Relaxed crystal structures

Cu(ClO3)2 (P21), relaxed in r2SCAN+U:
{"group": "P2_1", "cell": {"a": 5.092, "b": 6.084, "c": 8.152, "beta": 96.89}, "sites": [["Cu", "2a", 0.2372, 0, 0.2467], ["Cl", "2a", 0.2357, 0.1552, 0.8884], ["Cl", "2a", 0.2589, 0.7014, 0.5666], ["O", "2a", 0.0077, 0.773, 0.6198], ["O", "2a", 0.0416, 0.2732, 0.7633], ["O", "2a", 0.1034, 0.1644, 0.0463], ["O", "2a", 0.3628, 0.8886, 0.4685], ["O", "2a", 0.5198, 0.783, 0.0857], ["O", "2a", 0.4557, 0.702, 0.7218]]}

Co(IO3)2 (P21), relaxed in r2SCAN+U:
{"group": "P2_1", "cell": {"a": 5.527, "b": 5.087, "c": 9.487, "beta": 90.23}, "sites": [["Co", "2a", 0.2338, 0, 0.2459], ["I", "2a", 0.2612, 0.4332, 0.5683], ["I", "2a", 0.2675, 0.9125, 0.9012], ["O", "2a", 0.0153, 0.7671, 0.3766], ["O", "2a", 0.0904, 0.7154, 0.7777], ["O", "2a", 0.1492, 0.785, 0.0665], ["O", "2a", 0.3388, 0.2195, 0.4212], ["O", "2a", 0.4505, 0.2263, 0.1041], ["O", "2a", 0.4644, 0.2799, 0.6963]]}

Cu(BrO3)2 (P21), relaxed in r2SCAN+U:
{"group": "P2_1", "cell": {"a": 5.348, "b": 5.515, "c": 8.746, "beta": 95.95}, "sites": [["Cu", "2a", 0.2262, 0, 0.2435], ["Br", "2a", 0.2545, 0.1303, 0.8974], ["Br", "2a", 0.2669, 0.6441, 0.5653], ["O", "2a", 0.0147, 0.7802, 0.6154], ["O", "2a", 0.0847, 0.3072, 0.7678], ["O", "2a", 0.1264, 0.1987, 0.0608], ["O", "2a", 0.3683, 0.8142, 0.4237], ["O", "2a", 0.466, 0.755, 0.086], ["O", "2a", 0.4855, 0.7217, 0.7107]]}

Mn(IO3)2 (P21), relaxed in r2SCAN+U:
{"group": "P2_1", "cell": {"a": 5.643, "b": 5.101, "c": 9.719, "beta": 90.32}, "sites": [["Mn", "2a", 0.233, 0, 0.2444], ["I", "2a", 0.2623, 0.5707, 0.5675], ["I", "2a", 0.2681, 0.0856, 0.8995], ["O", "2a", 0.0092, 0.2351, 0.3796], ["O", "2a", 0.0964, 0.2823, 0.7785], ["O", "2a", 0.1534, 0.2151, 0.0603], ["O", "2a", 0.3374, 0.7771, 0.4217], ["O", "2a", 0.4543, 0.7667, 0.1058], ["O", "2a", 0.4617, 0.7253, 0.6916]]}

LiIO3 (P63), relaxed in r2SCAN+U:
{"group": "P6_3", "cell": {"a": 5.476, "c": 5.143}, "sites": [["Li", "2a", 0, 0, 0.0727], ["I", "2b", "1/3", "2/3", 0.0011], ["O", "6c", 0.2449, 0.3405, 0.8352]]}
